Relaxed point defects in MoCaBa2O6 (Fm-3m)

Each is one defect in a periodic cell, named by the atoms that it adds and removes. Nearby atoms may have rearranged, and its site needn't be the most stable one. Unless it was free, the lattice is the bulk crystal's, which may come from another functional.

One O vacancy (Ba12Ca6Mo6O35, charge +2), loosely relaxed in r2SCAN:
59
Lattice="8.3909 4.1954 -4.1954 4.1954 -8.3909 -4.1954 -4.1954 -4.1954 -8.3909" pbc="T T T"
Ba 6.183 -6.223 -14.596
O 6.097 -8.43 -12.658
Mo 4.167 -8.376 -12.585
O 2.273 -8.309 -12.587
O 4.22 -6.449 -12.59
O 8.423 -6.124 -12.586
O 6.464 -4.278 -12.556
Mo 8.361 -4.193 -12.577
Ca 4.181 -4.133 -12.573
O 4.575 -1.806 -12.594
O 4.594 -0.001 -10.783
O 4.22 -8.395 -10.672
O -0.108 -4.186 -10.659
O 8.417 -4.201 -10.661
Ba 2.095 -6.292 -10.509
Ba 6.263 -6.317 -10.507
Ba 2.119 -10.374 -10.397
Ba 1.961 -2.184 -10.405
Ba 6.306 -2.201 -10.394
O -0.004 -8.394 -10.3
O 4.129 -4.18 -10.302
Ca 4.182 -0.016 -8.458
O 1.909 -8.347 -8.363
O -0.118 -6.459 -8.374
O 8.386 -6.466 -8.401
O 4.149 -6.107 -8.387
Ca -0.018 -4.194 -8.395
O 2.196 -4.202 -8.381
Mo 4.162 -4.196 -8.393
O 6.079 -4.192 -8.404
Ca 8.361 -4.199 -8.391
O 10.697 -4.195 -8.361
Mo 12.479 -4.194 -8.39
O 4.137 -2.287 -8.401
O -0.112 -1.93 -8.409
O 8.402 -1.928 -8.391
Mo 8.362 -0.013 -8.397
Ca 4.2 -8.383 -8.347
O 6.465 -0.021 -8.303
O 4.156 -4.209 -6.482
O 8.428 -0.007 -6.464
Ba 1.994 -6.208 -6.385
Ba 6.313 -6.198 -6.396
Ba 6.186 2.01 -6.364
Ba 2.096 -2.083 -6.298
Ba 6.263 -2.082 -6.269
O -0.12 -4.21 -6.129
O 8.372 -4.182 -6.123
O 4.211 0.006 -6.14
O 4.538 -8.386 -6.013
O 2.273 0.007 -4.273
O 4.569 -6.579 -4.201
O 1.91 -4.237 -4.242
Ca 4.201 -4.245 -4.206
O 0.005 -2.289 -4.192
O 4.21 -1.919 -4.2
Mo 4.168 -0.005 -4.215
O 6.097 0.058 -4.163
Ba 2.117 -2.193 -2.216

One O vacancy (Ba12Ca6Mo6O35, charge +1, atomic moments summing to 0.9 μB), loosely relaxed in r2SCAN:
59
Lattice="8.3909 4.1954 -4.1954 4.1954 -8.3909 -4.1954 -4.1954 -4.1954 -8.3909" pbc="T T T"
Ba 6.196 -6.229 -14.609
O 6.102 -8.433 -12.654
Mo 4.17 -8.373 -12.586
O 2.277 -8.296 -12.583
O 4.225 -6.445 -12.583
O 8.421 -6.129 -12.582
O 6.471 -4.281 -12.555
Mo 8.364 -4.195 -12.575
Ca 4.189 -4.131 -12.578
O 4.572 -1.837 -12.594
O 4.586 0.002 -10.751
O 4.22 -8.391 -10.668
O -0.112 -4.186 -10.657
O 8.421 -4.196 -10.653
Ba 2.087 -6.288 -10.5
Ba 6.274 -6.32 -10.512
Ba 2.109 -10.384 -10.399
Ba 1.98 -2.179 -10.411
Ba 6.287 -2.189 -10.402
O 0.001 -8.392 -10.305
O 4.127 -4.187 -10.307
Ca 4.19 -0.011 -8.46
O 1.913 -8.342 -8.361
O -0.12 -6.452 -8.374
O 8.392 -6.463 -8.402
O 4.146 -6.111 -8.395
Ca -0.014 -4.193 -8.395
O 2.198 -4.198 -8.382
Mo 4.162 -4.194 -8.395
O 6.076 -4.195 -8.405
Ca 8.344 -4.199 -8.391
O 10.652 -4.2 -8.364
Mo 12.438 -4.195 -8.39
O 4.139 -2.281 -8.392
O -0.117 -1.931 -8.409
O 8.408 -1.937 -8.397
Mo 8.364 -0.014 -8.395
Ca 4.201 -8.386 -8.34
O 6.471 -0.024 -8.3
O 4.154 -4.201 -6.478
O 8.426 -0.01 -6.459
Ba 2.008 -6.215 -6.375
Ba 6.291 -6.207 -6.385
Ba 6.202 2.022 -6.359
Ba 2.089 -2.09 -6.3
Ba 6.274 -2.078 -6.269
O -0.123 -4.211 -6.137
O 8.377 -4.18 -6.125
O 4.216 0 -6.144
O 4.55 -8.391 -6.041
O 2.277 0.008 -4.283
O 4.573 -6.551 -4.198
Ca 4.202 -4.252 -4.203
O 1.913 -4.24 -4.249
O 0.01 -2.283 -4.196
O 4.208 -1.923 -4.204
Mo 4.17 -0.004 -4.217
O 6.101 0.053 -4.163
Ba 2.105 -2.19 -2.207

One Ba vacancy (Ba11Ca6Mo6O36, charge -2), loosely relaxed in r2SCAN:
59
Lattice="8.3909 4.1954 -4.1954 4.1954 -8.3909 -4.1954 -4.1954 -4.1954 -8.3909" pbc="T T T"
Ba 6.26 -6.292 -14.693
O 2.325 -8.283 -12.669
O 4.128 -1.949 -12.678
Mo 4.203 -8.398 -12.581
O 6.169 -8.362 -12.649
O 4.276 -6.444 -12.63
Ca 4.189 -4.194 -12.585
O 8.306 -6.055 -12.51
O 6.446 -4.1 -12.519
O 4.304 -8.31 -10.707
O -0.003 -4.211 -10.672
O 4.14 -0.115 -10.729
O 8.344 -4.136 -10.643
Ba 2.069 -6.289 -10.457
Ba 6.283 -6.28 -10.535
Ba 2.085 -2.056 -10.508
Ba 6.336 -2.093 -10.518
O -0.082 -8.262 -10.273
O 4.164 -4.182 -10.297
O -2.314 -4.286 -8.518
O 10.639 -4.247 -8.456
O 0.087 -1.882 -8.482
Ca 4.256 0.064 -8.458
Mo 0.002 -8.378 -8.399
Ca 4.139 -8.437 -8.448
O 8.378 -6.489 -8.391
O 4.173 -6.114 -8.396
O 2.256 -4.173 -8.376
Mo 4.175 -4.185 -8.376
O 6.095 -4.212 -8.376
Ca 8.382 -4.201 -8.397
O 4.2 -2.264 -8.377
O 8.429 -1.946 -8.364
O 1.879 -8.283 -8.324
O -0.024 -6.408 -8.344
Ca -0.057 -4.141 -8.349
O 6.521 -0.074 -8.296
O 4.186 -4.204 -6.456
O 8.453 -0.047 -6.449
Ba 2.065 -6.312 -6.274
Ba 6.268 -6.323 -6.301
Ba 2.108 -2.098 -6.298
Ba 6.342 -2.089 -6.307
Ba 6.33 2.126 -6.301
O 4.149 -8.425 -6.179
O 0.086 -4.257 -6.086
O 8.439 -4.154 -6.146
O 4.176 0.005 -6.132
O 4.126 -6.515 -4.305
Mo 4.199 -8.387 -4.213
O 1.962 -4.254 -4.162
Mo 0.007 -4.183 -4.21
O 4.164 -1.939 -4.215
O 2.255 0.002 -4.2
Mo 4.176 -0.02 -4.21
O 6.096 -0.04 -4.212
Ca 4.242 -4.254 -4.141
O 0.104 -2.307 -4.126
Ba 2.062 -2.126 -2.084

One Ca vacancy (Ba12Ca5Mo6O36, charge -2), loosely relaxed in r2SCAN:
59
Lattice="8.3909 4.1954 -4.1954 4.1954 -8.3909 -4.1954 -4.1954 -4.1954 -8.3909" pbc="T T T"
Ba 6.294 -6.297 -14.679
Mo 0.012 -12.573 -12.583
O 2.268 -8.386 -12.595
Mo 4.182 -8.405 -12.595
O 6.118 -8.396 -12.605
O 4.196 -6.47 -12.603
O 8.379 -6.119 -12.6
Ca 4.195 -4.196 -12.589
O 6.456 -4.191 -12.582
Mo 8.372 -4.195 -12.59
O 4.193 -1.923 -12.578
O 4.201 -8.398 -10.718
O 0.012 -4.199 -10.662
O 8.391 -4.195 -10.666
O 4.195 -0.018 -10.653
Ba 2.096 -2.097 -10.498
Ba 6.295 -2.106 -10.491
Ba 2.181 -10.392 -10.387
Ba 2.189 -6.389 -10.395
Ba 6.187 -6.389 -10.396
O -0.016 -8.387 -10.321
O 4.187 -4.177 -10.315
O 1.867 -8.396 -8.399
O -0.001 -6.464 -8.388
O 8.399 -6.468 -8.385
O 4.194 -6.066 -8.39
O -2.269 -4.203 -8.389
Ca 0 -4.198 -8.395
O 2.268 -4.18 -8.39
Mo 4.183 -4.19 -8.379
O 6.118 -4.186 -8.398
Ca 8.391 -4.203 -8.401
O 10.663 -4.191 -8.375
O 4.207 -2.26 -8.399
O -0.001 -1.929 -8.409
O 8.378 -1.936 -8.385
Ca 4.195 0.007 -8.386
O 6.468 -0.008 -8.387
O 4.206 -4.185 -6.465
O 8.401 -0.019 -6.472
Ba 2.182 -6.395 -6.395
Ba 6.211 -6.39 -6.397
Ba 6.398 2.191 -6.389
Ba 6.292 -2.091 -6.296
Ba 2.015 -1.997 -6.2
O 4.189 -8.383 -6.068
O -0.013 -4.208 -6.126
O 8.393 -4.185 -6.133
O 4.196 -0.002 -6.121
O 4.195 -6.464 -4.176
Mo 0.013 -4.201 -4.212
O 1.927 -4.214 -4.204
Ca 4.195 -4.194 -4.196
O 0.003 -2.326 -4.199
O 4.202 -1.928 -4.202
O 2.328 0 -4.192
Mo 4.213 -0.002 -4.197
O 6.13 -0.001 -4.203
Ba 2.004 -2 -2.196

One Mo vacancy (Ba12Ca6Mo5O36, charge -6), relaxed in r2SCAN:
59
Lattice="8.3909 4.1954 -4.1954 4.1954 -8.3909 -4.1954 -4.1954 -4.1954 -8.3909" pbc="T T T"
Ba 6.544 -6.516 -14.935
Mo 4.196 -8.429 -12.626
O 6.115 -8.353 -12.571
O 8.385 -6.098 -12.554
Ca 4.226 -4.301 -12.625
O 6.481 -4.22 -12.55
O 4.208 -2.19 -12.596
O 2.277 -8.36 -12.537
O 4.158 -6.496 -12.527
Ba 2.42 -1.823 -10.763
Ba 6.089 -1.839 -10.752
Ba 1.848 -10.737 -10.715
O 4.25 -8.339 -10.691
O 0.057 -4.25 -10.68
O 8.38 -4.202 -10.666
Ba 2.107 -6.333 -10.478
Ba 6.285 -6.282 -10.528
O 4.215 0.006 -10.399
O -0.008 -8.351 -10.295
O 4.207 -4.232 -10.318
Ca 4.166 -8.429 -8.497
Mo 0 -8.381 -8.382
O 1.91 -8.369 -8.43
O 0.026 -6.469 -8.393
O 8.35 -6.483 -8.447
O 4.169 -6.122 -8.431
O -1.991 -4.179 -8.416
Ca 0.12 -4.204 -8.384
O 2.317 -4.165 -8.407
Mo 4.196 -4.196 -8.392
O 6.074 -4.231 -8.374
Ca 8.271 -4.187 -8.401
O 10.382 -4.213 -8.368
O 4.222 -2.27 -8.354
O 8.363 -1.922 -8.395
O 6.481 -0.021 -8.354
O 0.044 -1.908 -8.341
Ca 4.226 0.038 -8.287
O 4.184 -4.159 -6.467
O 8.401 -0.044 -6.49
O 4.177 -8.396 -6.386
Ba 2.107 -2.11 -6.255
Ba 6.284 -2.059 -6.306
O 0.011 -4.187 -6.118
O 8.335 -4.139 -6.105
O 4.142 -0.056 -6.093
Ba 6.544 2.346 -6.07
Ba 2.302 -6.552 -6.032
Ba 5.972 -6.567 -6.021
O 4.233 -1.896 -4.253
O 4.184 -6.201 -4.188
Mo 0 -4.206 -4.207
O 1.91 -4.173 -4.235
Ca 4.165 -4.09 -4.159
O 0.007 -2.293 -4.228
O 2.277 -0.036 -4.214
Mo 4.196 0.038 -4.159
O 6.115 -0.032 -4.248
Ba 1.847 -1.875 -1.85

One interstitial O atom (Ba12Ca6Mo6O37, charge -2), loosely relaxed in r2SCAN:
61
Lattice="8.3909 4.1954 -4.1954 4.1954 -8.3909 -4.1954 -4.1954 -4.1954 -8.3909" pbc="T T T"
Mo 8.363 -8.369 -16.743
Ba 6.28 -6.277 -14.699
O 6.109 -8.346 -12.741
O 8.386 -6.114 -12.661
O 4.14 -1.879 -12.674
Mo 4.201 -8.377 -12.554
O 4.2 -6.461 -12.55
Ca 4.154 -4.169 -12.581
O 6.497 -4.147 -12.461
O 2.291 -8.407 -12.379
O 4.374 -8.404 -10.652
O 8.505 -4.273 -10.651
O -0.002 -4.192 -10.655
Ba 2.045 -6.178 -10.587
Ba 6.252 -6.227 -10.644
O 4.297 -0.105 -10.638
Ba 2.117 -10.469 -10.435
Ba 2.12 -2.14 -10.426
Ba 6.305 -2.103 -10.435
O -0.11 -8.324 -10.278
O 4.108 -4.085 -10.311
O 1.949 -8.407 -8.475
O 4.061 -6.069 -8.46
O 6.063 -4.091 -8.511
Mo 0.055 -8.384 -8.372
Ca 4.4 -8.336 -8.368
Ca 8.33 -4.344 -8.355
O -2.285 -4.192 -8.426
Ca -0.006 -4.185 -8.374
Mo 4.19 -4.208 -8.379
O 8.398 -1.955 -8.447
O 0.009 -1.908 -8.375
Ca 4.181 -0.012 -8.366
Mo 8.383 -0.022 -8.381
O 6.806 -6.923 -8.334
O 0.048 -6.464 -8.307
O 2.245 -4.149 -8.324
O 10.674 -4.037 -8.263
O 4.128 -2.264 -8.263
O 6.451 -0.09 -8.266
O 4.264 -4.286 -6.451
O 8.514 -0.064 -6.466
Ba 2.086 -6.305 -6.279
Ba 2.145 -2.137 -6.283
Ba 6.308 2.031 -6.278
Ba 6.228 -2.038 -6.211
O 4.124 -8.239 -6.08
O -0.123 -4.18 -6.106
O 8.219 -4.168 -6.077
O 4.058 0.112 -6.102
Ba 6.252 -6.236 -6.041
O 1.907 -4.22 -4.295
O 6.143 -0.149 -4.276
Ca 4.191 -4.133 -4.162
O -0.116 -2.324 -4.165
O 4.407 -1.941 -4.238
Mo 4.035 0.126 -4.18
O 2.281 -0.827 -4.118
O 4.907 1.928 -4.142
O 4.251 -6.436 -4.026
Ba 2.124 -2.134 -2.017

One interstitial O atom (Ba12Ca6Mo6O37, charge -1, atomic moments summing to 0.9 μB), loosely relaxed in r2SCAN:
61
Lattice="8.3909 4.1954 -4.1954 4.1954 -8.3909 -4.1954 -4.1954 -4.1954 -8.3909" pbc="T T T"
Mo 8.363 -8.375 -16.742
Ba 6.286 -6.276 -14.685
O 6.108 -8.359 -12.727
O 8.374 -6.106 -12.661
O 4.134 -1.885 -12.672
Mo 4.197 -8.372 -12.556
Ca 4.158 -4.169 -12.579
O 4.198 -6.458 -12.538
O 6.485 -4.141 -12.461
O 2.286 -8.404 -12.386
O 4.365 -8.406 -10.652
Ba 6.249 -6.224 -10.662
O 8.505 -4.272 -10.655
O 0.023 -4.213 -10.659
O 4.305 -0.106 -10.642
Ba 2.064 -6.22 -10.543
Ba 2.105 -10.484 -10.439
Ba 2.117 -2.127 -10.421
Ba 6.308 -2.097 -10.434
O -0.122 -8.304 -10.28
O 4.106 -4.099 -10.305
O 1.937 -8.405 -8.485
O 4.099 -6.092 -8.458
O 6.088 -4.149 -8.502
Mo 0.037 -8.377 -8.373
Ca 4.302 -8.369 -8.37
Ca 8.367 -4.267 -8.356
O -2.286 -4.194 -8.44
Ca -0.003 -4.187 -8.374
Mo 4.203 -4.219 -8.378
O 0.01 -1.907 -8.382
O 8.389 -1.937 -8.44
Ca 4.185 -0.009 -8.371
Mo 8.384 -0.005 -8.381
O 6.866 -7.029 -8.325
O 0.038 -6.461 -8.302
O 2.26 -4.166 -8.317
O 10.676 -4.043 -8.253
O 4.161 -2.276 -8.278
O 6.453 -0.069 -8.258
O 4.274 -4.284 -6.452
O 8.513 -0.06 -6.464
Ba 2.086 -6.289 -6.281
Ba 2.132 -2.141 -6.324
Ba 6.306 2.058 -6.294
Ba 6.248 -2.059 -6.242
O 4.114 -8.25 -6.081
O -0.122 -4.16 -6.101
O 8.219 -4.155 -6.077
O 4.07 0.101 -6.101
Ba 6.246 -6.22 -6.02
O 1.905 -4.2 -4.295
O 6.127 -0.119 -4.273
Ca 4.186 -4.14 -4.162
O 4.376 -1.928 -4.246
Mo 4.129 0.056 -4.183
O -0.108 -2.306 -4.148
O 2.279 -0.731 -4.132
O 4.807 1.945 -4.146
O 4.247 -6.437 -4.039
Ba 2.1 -2.129 -1.992

One interstitial Ba atom (Ba13Ca6Mo6O36, charge +2), loosely relaxed in r2SCAN:
61
Lattice="8.3909 4.1954 -4.1954 4.1954 -8.3909 -4.1954 -4.1954 -4.1954 -8.3909" pbc="T T T"
Ba 6.3 -6.264 -15.047
O 8.493 -6.044 -12.943
O 6.077 -8.541 -12.826
O 4.035 -6.51 -12.796
O 6.512 -4 -12.783
Mo 4.12 -8.479 -12.624
Ca 4.182 -4.16 -12.596
O 4.098 -1.946 -12.539
Mo 4.179 -0.075 -12.538
O 2.252 -8.493 -12.41
Ba 6.312 -6.279 -11.861
O 4.44 -8.18 -10.705
O 8.18 -4.515 -10.714
O 4.24 -0.053 -10.652
O 0.171 -4.47 -10.609
Ba 2.288 -6.284 -10.454
Ba 2.087 -2.092 -10.456
Ba 2.087 -10.57 -10.446
Ba 6.316 -2.174 -10.434
O 0.13 -8.026 -10.278
O 4.384 -4.365 -10.202
Ba 6.313 -6.294 -9.082
Mo 0.101 -8.259 -8.432
O -2.285 -4.243 -8.388
Ca 8.409 -4.176 -8.38
O 2.256 -4.102 -8.44
O 4.134 -2.228 -8.39
O 8.416 -1.924 -8.397
Ca 4.228 -0.009 -8.377
O 6.456 -0.035 -8.352
Mo 8.365 0.032 -8.382
O 1.952 -8.365 -8.259
Ca 4.175 -8.427 -8.318
Ca 0.004 -4.237 -8.341
Mo 4.108 -4.084 -8.27
O 10.645 -4.146 -8.347
O -0.075 -1.966 -8.273
O 8.546 -6.531 -8.069
O 4.061 -6.083 -8.109
O 6.076 -4.028 -8.135
O 0.105 -6.454 -8.035
O 8.371 0.026 -6.475
O 4.072 -4.113 -6.396
Ba 6.335 -2.078 -6.306
Ba 6.216 2.088 -6.254
Ba 2.146 -6.238 -6.231
Ba 2.077 -2.003 -6.229
O 8.229 -4.319 -6.097
O -0.002 -4.167 -6.075
O 4.168 -8.409 -6.044
O 3.978 0.261 -6.019
Ba 6.194 -6.341 -5.898
O 4.268 -1.927 -4.406
O 6.156 -0.06 -4.26
O -0.045 -2.26 -4.209
O 4.205 -6.465 -4.119
O 1.915 -4.165 -4.138
Ca 4.189 -4.144 -4.134
Mo 4.299 -0.106 -4.08
O 2.318 -0.134 -3.878
Ba 2.037 -2.106 -2.084

One interstitial Ba atom (Ba13Ca6Mo6O36, charge +3, atomic moments summing to 0.8 μB), loosely relaxed in r2SCAN:
61
Lattice="8.3909 4.1954 -4.1954 4.1954 -8.3909 -4.1954 -4.1954 -4.1954 -8.3909" pbc="T T T"
Ba 6.295 -6.276 -15.049
O 8.506 -6.037 -12.939
O 6.076 -8.533 -12.831
O 4.03 -6.509 -12.774
O 6.512 -4.004 -12.794
Mo 4.112 -8.477 -12.614
Ca 4.186 -4.161 -12.592
O 4.106 -1.944 -12.544
Mo 4.18 -0.072 -12.536
O 2.249 -8.486 -12.413
Ba 6.317 -6.282 -11.863
O 4.442 -8.199 -10.706
O 8.159 -4.507 -10.725
O 0.156 -4.474 -10.62
O 4.241 -0.059 -10.647
Ba 2.083 -10.577 -10.456
Ba 2.298 -6.287 -10.454
Ba 2.084 -2.073 -10.46
Ba 6.314 -2.16 -10.435
O 0.118 -8.02 -10.274
O 4.403 -4.361 -10.19
Ba 6.304 -6.299 -9.063
Mo 0.128 -8.261 -8.431
O -2.286 -4.245 -8.387
Ca 8.41 -4.178 -8.383
O 10.649 -4.158 -8.353
O 2.247 -4.1 -8.449
O 4.134 -2.235 -8.381
O 8.419 -1.92 -8.41
Ca 4.229 -0.012 -8.378
Mo 8.365 0.026 -8.387
O 1.963 -8.362 -8.264
Ca 4.179 -8.432 -8.315
Ca -0.005 -4.238 -8.345
Mo 4.088 -4.087 -8.267
O -0.075 -1.961 -8.286
O 6.461 -0.042 -8.343
O 8.545 -6.531 -8.068
O 4.04 -6.082 -8.117
O 6.077 -4.036 -8.128
O 0.107 -6.458 -8.035
O 8.383 0.014 -6.471
O 4.079 -4.122 -6.397
Ba 6.35 -2.087 -6.3
Ba 6.225 2.092 -6.256
Ba 2.144 -6.252 -6.218
Ba 2.063 -2.012 -6.232
O 8.244 -4.298 -6.1
O 0.005 -4.15 -6.077
O 4.171 -8.402 -6.046
O 3.959 0.276 -6.008
Ba 6.189 -6.336 -5.892
O 4.274 -1.919 -4.424
O 6.162 -0.05 -4.268
O -0.054 -2.266 -4.194
O 4.201 -6.467 -4.114
O 1.916 -4.155 -4.137
Ca 4.186 -4.142 -4.131
Mo 4.321 -0.108 -4.085
O 2.317 -0.146 -3.88
Ba 2.02 -2.102 -2.078

One interstitial Ca atom (Ba12Ca7Mo6O36, charge +2), loosely relaxed in r2SCAN:
61
Lattice="8.3909 4.1954 -4.1954 4.1954 -8.3909 -4.1954 -4.1954 -4.1954 -8.3909" pbc="T T T"
Ba 6.262 -6.273 -14.708
O 6.118 -8.246 -12.734
O 8.45 -6.124 -12.699
Mo 8.323 -4.262 -12.63
Ca 4.163 -4.178 -12.583
O 4.195 -1.858 -12.636
Mo 4.233 -8.355 -12.522
O 4.108 -6.459 -12.536
O 6.428 -4.27 -12.46
O 2.334 -8.479 -12.358
O 8.365 -4.395 -10.657
O 4.286 0.041 -10.696
O 4.409 -8.44 -10.643
O 0.257 -4.18 -10.619
Ba 6.158 -1.986 -10.609
Ba 2.119 -10.495 -10.489
Ba 6.328 -6.313 -10.481
Ba 2.061 -1.97 -10.549
Ba 2.098 -6.312 -10.421
O -0.171 -8.344 -10.309
O 3.812 -4.117 -10.304
O 6.062 -3.955 -8.753
O 4.516 -6.078 -8.502
O -2.269 -4.167 -8.496
Mo 4.248 -4.064 -8.507
Ca 4.231 -8.383 -8.416
O 1.857 -8.266 -8.423
O 3.929 -2.246 -8.412
O 0.166 -1.94 -8.368
Ca 4.179 0.025 -8.367
O -0.176 -6.491 -8.317
O 8.354 -6.465 -8.326
Ca 0.126 -4.217 -8.337
Ca 8.281 -4.23 -8.318
O 10.649 -4.133 -8.311
Mo 8.347 0.064 -8.306
O 8.264 -1.911 -8.217
O 6.456 0.056 -8.17
O 2.454 -4.58 -7.872
Ca 3.829 -6.026 -6.457
O 4.667 -4.071 -6.497
O 8.603 0.073 -6.449
Ba 2.113 -2.138 -6.251
Ba 6.258 2.161 -6.278
Ba 6.723 -6.416 -6.154
Ba 6.34 -2.058 -6.236
O 4.075 -8.273 -6.139
Ba 1.203 -6.446 -6.124
O -0.261 -4.246 -6.068
O 8.258 -4.215 -6.07
O 4.007 0.004 -6.083
O 1.875 -4.284 -4.426
O 6.11 0.082 -4.405
Mo 4.184 -8.345 -4.204
O 4.243 -6.411 -4.237
Ca 4.243 -4.128 -4.162
O 0.007 -2.258 -4.2
Mo 4.225 -0.015 -4.193
O 4.281 -1.906 -4.129
O 2.331 -0.063 -3.958
Ba 2.123 -2.049 -2.059

One interstitial Ca atom (Ba12Ca7Mo6O36, charge +1, atomic moments summing to 0.9 μB), loosely relaxed in r2SCAN:
61
Lattice="8.3909 4.1954 -4.1954 4.1954 -8.3909 -4.1954 -4.1954 -4.1954 -8.3909" pbc="T T T"
Ba 6.256 -6.275 -14.709
O 6.114 -8.231 -12.729
O 8.465 -6.12 -12.693
O 4.201 -1.854 -12.65
Mo 8.322 -4.258 -12.627
Ca 4.16 -4.177 -12.579
Mo 4.231 -8.358 -12.523
O 4.103 -6.463 -12.538
O 6.427 -4.285 -12.474
O 2.335 -8.494 -12.352
O 4.277 0.069 -10.702
O 4.408 -8.457 -10.648
O 8.357 -4.379 -10.649
O 0.247 -4.171 -10.611
Ba 6.119 -2.018 -10.569
Ba 2.124 -10.501 -10.5
Ba 6.315 -6.303 -10.47
Ba 2.094 -2 -10.527
Ba 2.141 -6.273 -10.403
O 3.845 -4.099 -10.359
O -0.164 -8.353 -10.303
O 6.089 -3.982 -8.678
O 4.514 -6.154 -8.551
O -2.274 -4.149 -8.497
Mo 4.26 -4.073 -8.49
Ca 4.232 -8.396 -8.423
O 1.859 -8.263 -8.415
O 3.924 -2.192 -8.435
O 0.171 -1.947 -8.377
Ca 4.172 0.023 -8.371
O -0.186 -6.493 -8.312
O 8.347 -6.467 -8.323
Ca 0.113 -4.219 -8.335
Ca 8.301 -4.234 -8.313
O 10.648 -4.143 -8.321
Mo 8.346 0.061 -8.309
O 8.276 -1.916 -8.22
O 6.449 0.04 -8.175
O 2.418 -4.578 -7.9
Ca 3.844 -5.999 -6.513
O 8.587 0.082 -6.45
O 4.628 -4.023 -6.409
Ba 2.149 -2.154 -6.28
Ba 6.256 2.161 -6.276
O 4.077 -8.266 -6.151
Ba 6.732 -6.406 -6.158
Ba 6.329 -2.07 -6.245
Ba 1.216 -6.441 -6.125
O -0.262 -4.255 -6.066
O 8.263 -4.219 -6.072
O 4.019 0.005 -6.081
O 1.873 -4.263 -4.406
O 6.108 0.091 -4.4
O 4.215 -6.402 -4.264
Mo 4.184 -8.342 -4.211
Ca 4.242 -4.127 -4.155
O -0.019 -2.263 -4.199
Mo 4.224 -0.019 -4.192
O 4.292 -1.903 -4.109
O 2.331 -0.082 -3.959
Ba 2.124 -2.049 -2.053

One interstitial Mo atom (Ba12Ca6Mo7O36, charge +6), loosely relaxed in r2SCAN:
61
Lattice="8.3909 4.1954 -4.1954 4.1954 -8.3909 -4.1954 -4.1954 -4.1954 -8.3909" pbc="T T T"
Ba 6.213 -6.397 -14.694
Mo 8.184 -4.342 -12.671
Ca 4.152 -4.239 -12.721
O 4.016 -1.911 -12.739
O 6.128 -8.546 -12.63
O 4.383 -6.46 -12.59
O 8.239 -6.187 -12.623
Mo 4.231 -8.346 -12.506
Mo 4.18 -0.148 -12.521
O 6.345 -4.166 -12.415
O 2.359 -8.146 -12.294
O 8.247 -4.321 -10.668
O 0.194 -4.169 -10.664
O 4.343 0.038 -10.731
O 4.35 -8.35 -10.578
Ba 6.243 -2.207 -10.575
Ba 2.184 -10.354 -10.461
Ba 6.297 -6.356 -10.529
Ba 1.984 -2.079 -10.461
Ba 2.075 -6.183 -10.424
O -0.407 -8.524 -10.305
O 4.037 -4.187 -10.299
O -2.396 -4.299 -8.685
O 1.741 -8.413 -8.475
O -0.216 -6.502 -8.521
O 6.001 -4.495 -8.492
Mo 4.193 -4.112 -8.512
O 8.195 -1.867 -8.459
Ca -0.054 -4.167 -8.395
Ca 8.331 -4.171 -8.365
O 10.736 -3.968 -8.351
Ca 4.142 -0.046 -8.388
Mo 8.13 0.029 -8.387
Ca 4.174 -8.34 -8.317
O 8.603 -6.425 -8.349
O -0.107 -1.889 -8.317
O 2.342 -4.115 -8.187
O 4.38 -2.346 -8.198
O 6.387 0.2 -8.168
O 3.944 -6.008 -7.748
Ba 1.288 -6.51 -6.591
O 8.778 -0.067 -6.644
Ba 6.788 -6.357 -6.357
Ba 2.041 -2.042 -6.28
Ba 6.083 2.177 -6.28
O 4.777 -4.294 -6.165
Ba 6.366 -2.114 -6.189
O -0.113 -4.166 -6.067
O 8.313 -4.169 -6.062
O 4.124 0.111 -6.119
O 3.967 -7.745 -6.033
Mo 3.884 -5.799 -5.764
O 2.547 -4.951 -4.933
O 6.109 -0.159 -4.323
O 4.752 -6.203 -4.246
O 0.21 -2.329 -4.203
O 3.971 -1.832 -4.22
Mo 4.206 0.036 -4.244
O 2.302 0.205 -4.069
Ca 4.397 -3.869 -3.887
Ba 2.103 -2.063 -2.133

One interstitial Mo atom (Ba12Ca6Mo7O36, charge +5, atomic moments summing to 0.9 μB), loosely relaxed in r2SCAN:
61
Lattice="8.3909 4.1954 -4.1954 4.1954 -8.3909 -4.1954 -4.1954 -4.1954 -8.3909" pbc="T T T"
Ba 6.243 -6.374 -14.721
O 4.038 -1.894 -12.772
O 8.232 -6.181 -12.657
Mo 8.204 -4.33 -12.68
Ca 4.153 -4.234 -12.705
O 6.138 -8.552 -12.632
O 4.4 -6.462 -12.594
Mo 4.25 -8.344 -12.505
Mo 4.196 -0.109 -12.52
O 6.355 -4.15 -12.449
O 2.373 -8.158 -12.316
O 8.242 -4.336 -10.677
O 0.19 -4.155 -10.651
O 4.321 0.005 -10.71
O 4.354 -8.342 -10.584
Ba 6.21 -2.215 -10.586
Ba 2.162 -10.362 -10.498
Ba 6.312 -6.34 -10.518
Ba 1.999 -2.087 -10.461
Ba 2.07 -6.197 -10.403
O -0.349 -8.506 -10.324
O 4.048 -4.224 -10.288
O -2.357 -4.318 -8.615
O 1.756 -8.43 -8.462
O -0.176 -6.506 -8.541
O 6.031 -4.453 -8.519
Mo 4.205 -4.116 -8.479
Ca -0.034 -4.165 -8.392
Ca 8.332 -4.177 -8.356
O 8.163 -1.861 -8.438
Ca 4.144 -0.029 -8.372
Mo 8.124 0.041 -8.374
Ca 4.171 -8.338 -8.318
O 8.59 -6.423 -8.333
O 10.726 -3.99 -8.349
O -0.096 -1.891 -8.322
O 2.341 -4.093 -8.184
O 4.38 -2.322 -8.248
O 6.386 0.234 -8.136
O 3.959 -6.035 -7.825
O 8.779 -0.056 -6.635
Ba 1.237 -6.489 -6.53
Ba 6.751 -6.333 -6.321
O 4.671 -4.217 -6.281
Ba 2.06 -2.061 -6.277
Ba 6.351 -2.128 -6.184
Ba 6.082 2.207 -6.25
O 4.001 -7.814 -6.056
O -0.15 -4.165 -6.058
O 8.325 -4.175 -6.065
O 4.115 0.097 -6.102
Mo 3.841 -5.827 -5.805
O 2.536 -4.927 -4.927
O 6.113 -0.145 -4.319
O 4.637 -6.307 -4.177
O 0.229 -2.329 -4.196
O 3.99 -1.838 -4.192
Mo 4.205 0.038 -4.225
O 2.305 0.2 -4.052
Ca 4.409 -3.911 -3.949
Ba 2.124 -2.053 -2.11
